Relaxed structures: amorphous SiO2/HfO2 with an oxide layer of 75% Th and 25% Ta

Each slab has the added oxide between SiO2 below and HfO2 above. Learned potentials melted, quenched and relaxed it. DFT then relaxed only its middle, for up to 12 steps.

A slab (Hf24O113Si24Ta2Th6), relaxed in r2SCAN:
169
Lattice="10.5 0 0 0 10.5 0 0 0 30" pbc="T T F"
O 3.967 4.629 5.24
O 3.258 1.998 5.475
O 1.226 3.705 5.531
O 4.621 7.228 5.573
Si 2.859 3.557 5.835
O 6.643 5.344 5.903
Si 5.016 5.669 5.987
O 6.356 9.007 6.237
O 9.648 1.973 6.304
O 9.304 4.615 6.283
O 8.404 7.239 6.341
O 3.869 9.921 6.292
Si 10.417 3.417 6.514
Si 4.815 8.59 6.507
O 8.76 9.915 6.465
Si 3.644 0.997 6.722
Si 8.084 5.656 6.668
Si 7.81 8.662 6.87
Si 8.967 0.831 7.252
O 5.014 1.647 7.311
O 2.965 3.715 7.446
O 4.716 5.544 7.565
O 7.546 1.38 7.811
O 2.458 1.23 7.864
O 0.539 3.223 8.033
O 4.599 8.04 8.036
O 2.336 6.853 8.22
O 8.011 5.58 8.296
Si 2.073 2.758 8.399
O 9.85 0.458 8.547
Si 6.07 1.26 8.458
Si 3.93 6.607 8.463
O 7.625 8.585 8.503
O 5.637 10.237 8.826
O 10.43 6.488 9.02
O 0.984 8.976 9.112
Si 1.245 7.328 9.287
Si 8.977 5.976 9.614
Si 6.417 9.065 9.631
Si 10.3 9.867 9.567
O 6.117 2.202 9.755
O 2.357 2.878 9.94
O 3.986 5.905 9.899
O 5.338 8.183 10.456
O 9.264 4.74 10.589
O 8.459 7.216 10.578
O 1.777 7.061 10.78
O 7.408 9.601 10.799
O 9.88 9.457 11.012
Si 3.03 6.077 11.18
Si 6.092 2.866 11.267
Si 2.98 3.131 11.428
O 4.563 3.326 11.43
O 6.958 4.226 11.435
Si 8.469 8.579 11.47
O 2.46 4.685 11.752
O 3.276 9.3 11.933
Si 8.486 4.426 12.036
Si 4.583 8.378 11.954
O 2.591 1.83 12.268
O 3.906 6.836 12.293
O 6.601 1.816 12.376
O 8.904 2.985 12.658
O 8.637 8.402 13.034
O 5.675 8.742 13.024
O 8.724 0.436 13.11
O 8.773 5.577 13.088
Si 7.945 1.848 13.372
Th 1.488 9.028 13.444
O 0.941 6.828 13.838
Si 2.755 1.861 13.954
O 2.539 3.442 14.141
Si 8.754 9.668 14.152
O 1.735 0.674 14.404
Th 3.004 5.588 14.508
O 4.182 1.456 14.617
O 10.239 9.519 14.726
O 5.125 5.776 14.764
Hf 9.763 6.061 14.839
O 3.017 8.321 14.809
O 7.607 2.028 14.912
Th 5.144 9.69 15.054
O 7.49 9.768 15.113
O 0.577 4.685 15.697
O 8.449 4.693 15.802
O 10.065 1.757 15.883
O 9.171 7.376 16.09
O 3.792 4.247 16.526
O 5.764 0.642 16.594
Ta 9.645 3.429 16.594
O 2.359 6.278 16.649
O 5.016 8.002 16.58
Hf 1.109 0.542 16.742
Th 6.057 5.49 16.704
O 3.166 10.352 16.703
Hf 7.739 0.931 16.796
Hf 4.286 2.108 16.818
O 2.145 2.476 16.828
Hf 3.044 8.262 16.997
O 5.972 3.27 17.255
O 8.923 9.982 17.279
Ta 2.029 4.439 17.373
O 1.152 9 17.512
O 8.396 2.689 17.756
Hf 8.957 8.144 18.018
O 0.186 4.047 18.117
O 7.515 6.595 18.062
O 0.501 1.178 18.427
O 4.075 1.866 18.717
O 10.436 6.869 18.744
O 7.057 0.822 18.861
O 3.21 7.632 18.901
O 2.491 4.812 19.134
O 5.398 5.246 19.259
Th 6.681 3.004 19.479
Hf 1.22 8.384 19.531
O 7.43 8.541 19.55
O 10.001 9.387 19.768
O 8.13 4.663 19.955
Hf 7.071 6.528 20.094
Hf 3.714 6.197 20.212
Hf 0.122 0.775 20.316
Th 10.301 5.232 20.273
O 4.934 9.869 20.3
O 2.042 10.009 20.255
Hf 3.575 0.852 20.365
Hf 6.785 10.197 20.445
O 8.903 1.768 20.808
O 1.794 1.95 20.895
O 5.392 1.89 20.944
O 1.759 6.872 20.859
O 8.905 6.879 20.925
O 5.312 7.163 20.913
O 0.078 0.576 22.504
O 3.582 0.576 22.508
O 7.079 0.578 22.507
O 0.08 5.825 22.504
O 3.582 5.826 22.507
O 7.075 5.827 22.509
O 0.082 3.101 22.699
O 3.583 3.103 22.699
O 7.077 3.104 22.701
O 0.08 8.353 22.699
O 3.583 8.352 22.7
O 7.078 8.354 22.698
Hf 1.832 1.987 22.987
Hf 5.33 1.986 22.991
Hf 8.829 1.987 22.988
Hf 1.83 7.238 22.985
Hf 5.331 7.236 22.989
Hf 8.829 7.238 22.988
Hf 0.082 4.573 24.087
Hf 3.582 4.572 24.09
Hf 7.079 4.572 24.092
Hf 0.081 9.825 24.088
Hf 3.583 9.822 24.091
Hf 7.081 9.823 24.09
O 1.827 0.618 24.461
O 5.334 0.617 24.467
O 8.832 0.617 24.463
O 1.833 3.425 24.514
O 5.329 3.422 24.522
O 8.83 3.423 24.514
O 1.828 5.867 24.457
O 5.33 5.865 24.465
O 8.832 5.864 24.458
O 1.833 8.677 24.512
O 5.331 8.674 24.518
O 8.829 8.675 24.514

A slab (Hf24O113Si24Ta2Th6), relaxed in r2SCAN:
169
Lattice="10.5 0 0 0 10.5 0 0 0 30" pbc="T T F"
O 2.502 4.258 5.129
O 5.231 5.897 5.352
O 10.445 3.09 5.548
Si 3.899 4.96 5.779
O 7.493 2.953 5.973
O 7.966 6.501 6.008
Si 1.437 3.488 6.143
O 4.702 3.563 6.107
Si 9.06 3.06 6.488
Si 6.396 6.218 6.496
O 0.376 6.528 6.521
O 2.119 2.193 6.807
O 3.147 6.063 6.752
Si 6.14 3.351 6.856
Si 9.309 6.097 6.891
O 9.16 4.525 7.133
O 6.425 4.864 7.433
Si 1.668 5.991 7.442
O 5.918 7.503 7.351
O 9.197 1.808 7.522
O 1.319 4.409 7.502
O 5.834 2.175 7.925
O 5.696 10.062 8.09
O 3.481 0.656 8.171
O 9.209 6.753 8.339
Si 2.323 1.757 8.359
Si 6.169 8.598 8.511
Si 5.029 0.92 8.59
O 7.749 8.847 8.702
O 0.892 1.212 8.881
O 1.892 6.64 8.922
Si 9.854 1.72 9.004
O 3.009 2.716 9.477
Si 8.758 7.81 9.458
O 10.132 3.161 9.743
O 8.541 1.164 9.864
O 5.51 8.029 9.873
O 10.261 8.26 9.943
Si 0.833 7.01 10.107
O 5.697 0.966 10.153
O 10.413 5.709 10.315
O 6.828 3.225 10.604
Si 7.159 1.63 10.669
O 7.89 7.226 10.704
Si 0.16 4.221 10.833
O 5.794 5.646 11.007
Si 2.907 3.023 11.081
Si 6.287 7.185 11.056
O 1.749 4.13 11.187
O 1.772 7.275 11.371
O 4.34 3.532 11.626
Si 5.889 4.141 11.591
O 2.377 1.733 11.938
O 1.704 9.76 11.918
O 7.452 1.248 12.239
O 9.863 4.1 12.21
O 5.93 7.967 12.406
Si 1.427 8.259 12.614
Si 1.353 0.67 12.674
O 10.283 1.04 12.684
O 6.578 4.136 13.04
Th 4.354 9.369 13.118
O 10.462 8.046 13.185
O 2.655 8.094 13.637
Ta 8.625 0.996 13.766
Si 10.053 4.221 13.803
O 8.226 9.723 13.938
O 1.83 0.365 14.181
O 4.444 5.879 14.229
O 4.565 0.681 14.269
O 9.193 2.958 14.35
O 1.097 4.243 14.278
O 9.192 5.44 14.449
Th 9.017 7.77 14.845
O 4.867 3.13 14.937
Th 7.15 4.106 15.118
O 6.936 6.572 15.124
O 4.972 8.669 15.106
Th 3.076 4.551 15.182
O 7.497 1.58 15.342
O 9.927 0.589 15.498
Si 4.367 1.694 15.47
Ta 5.157 6.94 15.657
O 2.81 2.073 15.98
O 0.384 7.799 16.046
Hf 1.363 0.598 16.115
O 3.188 6.543 16.439
O 5.349 4.953 16.595
O 5.118 1.234 16.823
O 8.043 9.118 16.889
O 2.233 9.649 17.137
Th 8.614 1.072 17.235
O 8.508 3.579 17.385
Hf 1.686 7.596 17.377
O 5.87 7.384 17.536
O 8.38 6.619 17.551
Si 7.403 7.925 17.768
O 0.388 0.929 17.962
O 0.638 5.917 18.209
Si 5.329 1.294 18.41
O 6.543 0.216 18.645
Hf 9.141 5.073 18.577
O 6.014 2.743 18.816
Th 5.176 5.142 18.769
O 0.686 8.639 19.014
O 3.245 6.377 19.128
O 3.884 1.108 19.166
O 3.305 3.762 19.197
Hf 2.035 10.222 19.246
O 3.554 8.983 19.296
O 0.1 3.736 19.38
O 7.366 8.288 19.378
Hf 1.765 5.03 19.692
O 7.322 5.007 19.736
O 8.602 1.342 20.216
O 9.268 6.438 20.413
O 1.695 1.307 20.549
Hf 7.037 10.188 20.55
Hf 3.55 2.461 20.739
Hf 7.044 2.912 20.718
O 5.381 6.553 20.663
Hf 3.615 7.699 20.714
Hf 10.399 2.35 20.762
Hf 0.133 7.887 20.793
Hf 7.32 7.003 20.924
O 5.884 1.252 20.993
O 1.671 6.555 21.009
O 5.231 3.769 21.235
O 1.894 3.712 21.314
O 5.581 9.021 21.301
O 8.786 9.005 21.303
O 1.862 9.14 21.252
O 8.879 3.64 21.36
O 0.127 2.555 22.906
O 3.624 2.555 22.907
O 7.127 2.558 22.905
O 0.128 7.805 22.908
O 3.626 7.805 22.909
O 7.13 7.806 22.908
O 0.133 5.082 23.103
O 3.631 5.082 23.102
O 7.132 5.084 23.1
O 0.131 10.331 23.102
O 3.63 10.331 23.103
O 7.131 10.332 23.1
Hf 1.881 3.967 23.392
Hf 5.381 3.968 23.39
Hf 8.881 3.969 23.39
Hf 1.88 9.217 23.394
Hf 5.38 9.219 23.392
Hf 8.88 9.219 23.393
Hf 0.131 1.304 24.49
Hf 3.631 1.304 24.491
Hf 7.132 1.305 24.489
Hf 0.133 6.553 24.493
Hf 3.633 6.552 24.493
Hf 7.133 6.553 24.492
O 1.882 0.156 24.917
O 5.383 0.157 24.915
O 8.881 0.156 24.916
O 1.877 2.597 24.865
O 5.378 2.598 24.861
O 8.878 2.598 24.862
O 1.884 5.405 24.918
O 5.384 5.407 24.916
O 8.882 5.407 24.916
O 1.878 7.847 24.868
O 5.379 7.848 24.864
O 8.881 7.848 24.866

A slab (Hf24O113Si24Ta2Th6), relaxed in r2SCAN:
169
Lattice="10.5 0 0 0 10.5 0 0 0 30" pbc="T T F"
O 4.016 4.548 5.499
O 1.372 5.433 5.618
O 9.2 5.596 5.571
O 5.059 8.904 5.58
O 6.581 5.103 5.705
O 3.246 7.139 5.678
O 7.426 7.683 5.744
O 7.062 10.428 5.817
O 5.934 2.507 5.863
O 8.515 2.015 5.966
O 2.529 9.743 5.957
O 0.161 3.307 6.139
Si 2.9 5.617 6.086
Si 5.436 4.038 6.17
Si 7.759 6.128 6.153
Si 6.535 8.962 6.246
O 0.315 0.647 6.269
Si 0.003 4.905 6.292
Si 3.629 8.592 6.25
Si 7.073 1.446 6.396
Si 9.963 1.967 6.669
Si 1.467 10.311 7.042
O 2.956 5.472 7.712
O 5.168 4.098 7.786
O 7.894 6.068 7.764
O 0.84 8.974 7.76
O 10.377 5.223 7.891
O 3.792 8.636 7.886
O 6.391 8.9 7.885
O 7.075 1.338 8.015
O 2.117 0.875 8.116
O 5.305 6.587 8.245
O 9.82 1.981 8.289
Si 4.356 5.309 8.51
O 4.625 1.343 8.594
Si 5.158 8.145 8.628
Si 9.157 5.873 8.744
Si 3.111 1.471 9.225
Si 6.099 1.663 9.227
O 9.543 7.413 9.161
Si 0.091 8.658 9.168
O 2.578 2.985 9.488
O 9.774 10.066 9.647
O 6.505 3.175 9.716
Si 9.874 1.267 9.768
O 8.731 4.848 9.915
O 3.989 5.032 10.044
O 1.246 8.156 10.196
O 5.155 8.37 10.226
O 1.368 5.422 10.269
O 6.455 0.707 10.466
O 8.789 2.226 10.54
Si 7.88 3.581 10.461
Si 2.565 4.303 10.468
O 3.021 0.579 10.593
O 0.593 1.303 10.849
Si 1.319 6.811 11.166
Si 1.811 0.577 11.686
O 7.386 8.418 11.732
Si 5.785 8.572 11.728
O 7.379 4.17 11.906
O 2.771 6.767 11.919
O 2.487 3.858 11.989
O 10.445 6.911 12.034
Si 6.306 0.822 12.097
O 5.558 2.268 12.362
O 5.378 10.015 12.389
O 1.329 9.695 12.452
Th 9.324 9.114 12.627
O 4.848 4.926 12.71
Si 6.008 3.779 12.813
O 5.136 7.496 12.789
O 7.72 0.678 12.881
Si 3.982 6.337 12.928
O 2.217 1.314 13.062
O 10.133 3.269 13.717
Th 9.254 5.383 13.672
Th 1.927 3.408 14.077
O 6.722 3.709 14.233
O 0.898 5.635 14.235
O 8.91 7.682 14.232
O 3.381 6.435 14.42
O 10.008 10.38 14.37
Ta 1.89 10.174 14.506
O 3.576 9.54 14.675
Th 8.587 1.778 15.014
O 4.002 3.224 15.267
O 1.192 8.592 15.346
O 1.91 1.283 15.593
O 8.738 4.537 15.621
O 5.82 5.941 15.607
Th 5.062 7.891 15.757
Ta 1.725 6.322 15.891
O 7.619 10.252 15.951
Hf 5.777 4.017 16.135
O 6.766 2.188 16.317
O 1.978 4.536 16.291
Th 9.416 8.862 16.336
O 9.822 1.472 16.837
O 0.042 6.582 16.762
O 3.292 7.051 16.883
Hf 3.161 2.388 16.972
O 7.831 7.28 16.998
O 4.317 0.835 17.071
Hf 6.204 0.561 17.437
Hf 8.665 5.452 17.36
O 5.806 9.024 17.711
O 4.522 3.647 17.794
O 6.935 4.448 17.855
O 9.673 4.066 18.486
O 2.349 8.86 18.527
O 8.816 9.247 18.457
Hf 10.316 2.091 18.637
O 1.899 2.775 18.556
Hf 7.133 7.847 18.96
O 6.1 1.627 19.089
O 5.491 6.727 19.069
Hf 3.588 7.35 19.052
Hf 5.8 3.473 19.443
O 8.493 6.298 19.385
O 2.409 5.827 19.451
O 8.804 1.353 19.646
O 0.698 0.565 19.653
Hf 2.253 4.062 20.142
Hf 1.988 9.668 20.238
Hf 9.084 4.685 20.35
Hf 9.245 10.032 20.269
O 4.059 3.405 20.601
O 7.459 3.692 20.634
O 0.348 3.55 20.702
O 3.678 8.496 20.697
O 0.355 8.706 20.742
O 7.585 8.8 20.663
O 2.184 4.694 22.377
O 5.686 4.695 22.376
O 9.184 4.694 22.375
O 2.183 9.946 22.389
O 5.685 9.945 22.386
O 9.182 9.946 22.391
O 2.184 2.165 22.576
O 5.681 2.167 22.577
O 9.182 2.167 22.577
O 2.184 7.42 22.581
O 5.682 7.419 22.58
O 9.184 7.419 22.581
Hf 0.433 3.28 22.858
Hf 3.933 3.279 22.86
Hf 7.432 3.281 22.858
Hf 0.433 8.534 22.873
Hf 3.934 8.532 22.871
Hf 7.433 8.533 22.872
Hf 2.183 0.697 23.971
Hf 5.683 0.695 23.97
Hf 9.181 0.699 23.972
Hf 2.183 5.942 23.963
Hf 5.682 5.942 23.963
Hf 9.182 5.941 23.963
O 0.433 4.646 24.333
O 3.934 4.646 24.333
O 7.435 4.647 24.333
O 0.434 9.9 24.348
O 3.937 9.898 24.345
O 7.431 9.9 24.347
O 0.433 1.842 24.387
O 3.931 1.84 24.391
O 7.431 1.842 24.389
O 0.433 7.086 24.392
O 3.932 7.086 24.393
O 7.431 7.087 24.391

A slab (Hf24O113Si24Ta2Th6), relaxed in r2SCAN:
169
Lattice="10.5 0 0 0 10.5 0 0 0 30" pbc="T T F"
O 4.233 2.712 5.338
O 6.726 3.791 5.268
O 1.91 1.123 5.728
O 9.252 4.657 5.765
O 4.84 5.424 5.932
Si 5.255 3.833 5.954
O 0.233 6.815 6.082
O 0.331 9.541 6.104
Si 3.357 1.663 6.255
Si 7.985 3.82 6.296
O 4.16 0.255 6.482
O 8.288 2.269 6.615
O 8.543 8.26 6.557
Si 10.364 5.351 6.72
Si 10.164 8.204 6.717
Si 1.011 0.326 6.829
O 1.026 4.237 6.863
O 6.202 9.382 6.956
O 4.175 7.852 7.088
Si 4.406 6.244 7.298
Si 4.647 9.438 7.335
O 10.489 1.35 7.535
O 2.946 2.609 7.536
O 5.408 3.419 7.55
Si 7.622 9.087 7.61
O 7.623 4.59 7.687
O 3.037 5.492 7.689
Si 8.918 1.454 7.853
Si 2.288 4.052 7.864
O 8.337 10.475 7.947
O 1.908 10.267 8.054
O 9.9 5.67 8.252
O 10.433 8.205 8.331
Si 6.268 4.406 8.54
O 5.475 5.844 8.507
O 4.267 9.809 8.877
O 7.386 8.302 8.995
O 8.599 2.178 9.251
Si 10.288 6.881 9.258
Si 2.76 9.936 9.421
O 1.994 4.011 9.458
O 6.55 3.79 9.982
O 1.07 6.637 10.174
O 2.688 8.518 10.199
Si 7.851 2.947 10.438
O 9.142 7.093 10.363
O 2.451 0.557 10.526
Si 7.936 8.136 10.501
O 8.375 9.672 10.912
Si 2.353 4.174 11.046
Si 1.55 7.859 11.135
O 8.901 3.904 11.17
O 0.488 9.138 11.163
O 10.343 1.734 11.332
O 7.33 1.769 11.443
O 3.094 2.812 11.511
O 3.245 5.389 11.584
O 7.089 7.488 11.715
Ta 9.867 10.456 11.728
O 0.92 4.185 11.84
Si 2.961 1.272 11.892
Si 10.143 3.251 12.014
O 4.462 0.752 12.226
O 1.711 7.474 12.653
Ta 6.148 1.364 12.842
O 6.398 5.316 12.987
Si 7.333 6.645 13.109
O 1.964 0.936 13.16
O 6.532 9.902 13.185
O 5.465 3.001 13.377
O 9.684 2.991 13.5
O 9.536 10.245 13.485
Th 3.461 6.463 13.574
O 4.14 8.648 13.628
O 8.802 6.425 13.706
Si 5.584 8.941 14.139
Si 5.856 4.348 14.217
O 6.412 7.503 14.211
O 7.306 1.493 14.351
O 2.584 3.073 14.528
Si 2.156 1.515 14.728
O 4.549 4.958 14.892
Hf 8.076 10.083 14.901
O 7.021 4.187 15.299
O 2.112 6.228 15.407
O 3.362 0.737 15.494
Th 8.846 2.96 15.515
Hf 9.979 6.658 15.466
O 8.609 8.334 15.568
O 6.072 9.622 15.574
O 0.856 1.655 15.753
O 10.389 4.638 15.807
O 8.774 0.661 16.334
O 4.513 7.569 16.29
Th 2.052 4.048 16.393
O 0.64 7.762 16.732
Th 6.713 7.53 16.944
O 8.868 6.312 17.036
Hf 2.811 7.397 17.144
Th 4.436 0.484 17.468
O 2.823 9.413 17.733
O 3.473 2.688 17.842
O 8.888 2.834 17.927
O 3.376 5.438 17.853
Th 10.2 0.787 18.064
O 6.218 5.618 18.245
O 6.007 2.413 18.255
O 5.882 9.341 18.263
O 0.938 2.75 18.375
O 0.876 5.668 18.355
Hf 10.095 7.492 18.51
Hf 4.824 4.083 18.612
O 8.319 8.468 18.552
O 0.43 9.333 18.77
Hf 9.936 4.245 18.986
O 3.083 7.529 19.331
O 8.443 0.57 19.499
O 3.321 0.605 19.59
O 9.096 6.067 19.574
Hf 7.29 2.221 19.8
Hf 2.141 9.37 19.783
Hf 2.267 2.325 19.903
Hf 2.197 5.804 19.921
Hf 7.087 9.435 19.863
Hf 7.235 5.699 20.022
O 3.384 4.09 20.096
O 8.446 3.844 20.239
O 0.903 0.76 20.326
O 6.075 0.629 20.434
O 5.964 4.052 20.363
O 0.805 7.46 20.384
O 6.376 7.536 20.411
O 0.816 4.102 20.461
O 2.031 2.323 22.046
O 7.281 2.326 22.045
O 2.029 5.814 22.047
O 7.28 5.816 22.047
O 2.027 9.315 22.043
O 7.277 9.319 22.041
O 4.753 2.316 22.245
O 10.002 2.317 22.239
O 4.751 5.814 22.246
O 10.001 5.816 22.243
O 4.749 9.312 22.239
O 10 9.318 22.233
Hf 0.615 0.567 22.525
Hf 5.862 0.564 22.527
Hf 0.618 4.067 22.529
Hf 5.868 4.066 22.533
Hf 0.614 7.566 22.526
Hf 5.863 7.564 22.529
Hf 3.279 2.313 23.633
Hf 8.529 2.315 23.629
Hf 3.277 5.811 23.634
Hf 8.529 5.816 23.632
Hf 3.276 9.31 23.63
Hf 8.528 9.316 23.625
O 1.981 0.568 23.999
O 7.232 0.57 23.998
O 1.984 4.066 24.007
O 7.235 4.069 24.008
O 1.98 7.563 24.002
O 7.233 7.571 24
O 4.421 0.558 24.052
O 9.673 0.564 24.05
O 4.427 4.062 24.059
O 9.677 4.065 24.053
O 4.422 7.563 24.057
O 9.673 7.569 24.051

A slab (Hf24O113Si24Ta2Th6), relaxed in r2SCAN:
169
Lattice="10.5 0 0 0 10.5 0 0 0 30" pbc="T T F"
O 2.177 1.953 5.107
O 4.917 3.121 5.37
O 10.025 1.533 5.526
O 7.594 2.522 5.622
O 1.139 9.95 5.627
O 7.888 10.375 5.754
Si 1.027 1.058 5.886
Si 3.613 2.255 5.88
O 4.228 0.771 6.054
Si 8.544 1.323 6.17
Si 6.32 3.353 6.206
O 6.665 4.953 6.214
O 7.317 7.693 6.152
O 0.892 7.412 6.366
O 9.104 5.886 6.487
O 3.289 8.769 6.505
O 0.946 4.78 6.708
Si 1.653 8.799 6.675
Si 7.544 6.204 6.794
Si 7.343 9.203 6.755
Si 0.102 6.146 7.016
Si 4.272 9.977 7.024
O 5.803 9.532 7.146
O 3.107 3.1 7.18
O 1.308 1.248 7.491
O 6.145 2.661 7.685
Si 2.081 4.221 7.716
O 8.712 1.345 7.815
O 8.376 9.32 8.035
O 3.034 5.487 8.071
O 1.35 9.315 8.216
O 3.615 0.023 8.409
O 7.179 6.339 8.373
Si 2.012 0.276 8.603
O 10.498 6.438 8.596
Si 8.544 0.18 8.939
O 1.223 4.011 9.103
Si 6.511 2.257 9.283
O 4.741 6.564 9.506
O 7.149 0.753 9.556
Si 0.563 5.407 9.717
Si 3.344 5.736 9.687
Si 6.334 6.698 9.72
O 7.63 3.348 9.8
O 1.696 0.982 9.981
O 9.757 10.46 9.979
O 5.239 2.224 10.304
O 1.855 6.276 10.266
O 9.742 4.858 10.491
O 6.348 8.135 10.517
Si 8.184 4.479 10.81
O 7.106 5.717 10.791
Si 0.5 0.443 10.908
O 3.675 4.7 10.862
O 3.857 8.554 11.7
O 1.338 9.781 11.768
Si 4.954 1.797 11.879
Si 5.453 8.24 11.899
O 3.779 0.631 11.982
O 0.013 1.509 11.968
Si 2.958 9.777 12.35
O 8.164 4.168 12.398
O 6.373 1.307 12.52
O 9.039 6.819 12.522
O 5.568 6.763 12.646
O 4.474 3.041 12.764
O 0.877 5.353 12.763
O 6.102 9.319 12.868
O 8.598 10.312 12.915
Th 3.336 4.826 13.082
Si 7.053 0.06 13.303
Th 10.148 3.116 13.424
Ta 7.295 6.11 13.355
Si 10.253 6.278 13.412
O 1.872 3.313 13.857
O 2.584 9.476 13.877
Th 10.444 9.906 14.062
O 0.485 7.501 14.243
O 9.46 5.311 14.491
O 7.505 7.495 14.496
O 6.497 4.957 14.585
O 0.45 1.307 14.812
O 7.111 0.238 14.926
O 8.716 2.902 15.184
O 3.776 4.397 15.375
O 3.411 0.664 15.597
O 2.805 7.289 15.65
O 5.156 8.742 15.591
Si 1.23 7.473 15.75
Th 2.379 2.531 15.923
Ta 3.441 9.309 15.909
O 5.691 2.365 15.959
O 1.196 9.096 16.131
O 9.211 9.47 16.164
Hf 5.571 4.228 16.266
Hf 7.493 1.647 16.357
Hf 9.102 4.54 16.388
O 0.289 6.473 16.584
Th 7.128 8.509 16.568
O 7.746 6.158 16.781
O 0.403 3.545 16.858
O 7.465 3.675 17.299
O 9.327 1.396 17.545
O 3.574 9.63 17.736
Hf 10.419 10.043 17.686
O 6.837 0.264 17.78
O 3.665 2.901 17.93
O 1.311 0.999 17.988
O 5.359 4.974 18.259
O 6.105 7.516 18.485
O 9.425 4.735 18.561
Hf 0.26 6.322 18.631
Hf 0.034 2.64 18.691
O 1.975 5.316 18.67
Hf 7.317 5.695 18.677
O 0.948 8.346 18.712
O 8.856 7.287 18.848
Th 3.568 0.924 19.194
Hf 3.614 4.51 19.239
O 9.145 9.958 19.248
Hf 7.51 0.704 19.656
O 1.885 2.595 19.832
O 5.62 1.752 19.904
O 8.934 2.218 19.927
Hf 5.378 7.911 20.317
O 3.69 9.133 20.379
O 3.943 6.314 20.471
Hf 8.932 8.354 20.538
O 7.035 9.277 20.519
O 7.12 6.42 20.596
O 0.353 6.625 20.625
Hf 1.757 8.322 20.609
O 3.823 3.837 21.204
O 0.201 9.242 21.162
O 0.198 3.941 21.349
O 7.222 3.81 21.423
O 3.616 1.329 21.666
O 7.315 1.281 21.727
O 0.256 1.494 21.826
Hf 5.562 2.698 21.837
Hf 1.883 2.779 21.902
Hf 9.032 2.816 21.938
O 1.98 7.22 22.308
O 5.482 7.219 22.302
O 8.994 7.216 22.306
Hf 0.252 5.683 22.506
Hf 3.751 5.686 22.505
Hf 7.256 5.684 22.504
O 2.001 4.697 23.003
O 5.502 4.7 23.002
O 9 4.693 23.012
O 1.985 9.791 22.984
O 5.49 9.792 22.973
O 8.985 9.787 22.987
Hf 0.23 0.389 23.532
Hf 3.732 0.392 23.521
Hf 7.233 0.391 23.533
O 1.99 1.727 23.687
O 5.489 1.727 23.689
O 8.991 1.723 23.705
Hf 1.987 8.123 24.113
Hf 5.488 8.128 24.108
Hf 8.991 8.119 24.114
O 3.741 6.872 24.245
O 7.241 6.874 24.242
O 0.242 6.868 24.251
O 0.237 9.309 24.833
O 3.743 9.314 24.825
O 7.231 9.312 24.833
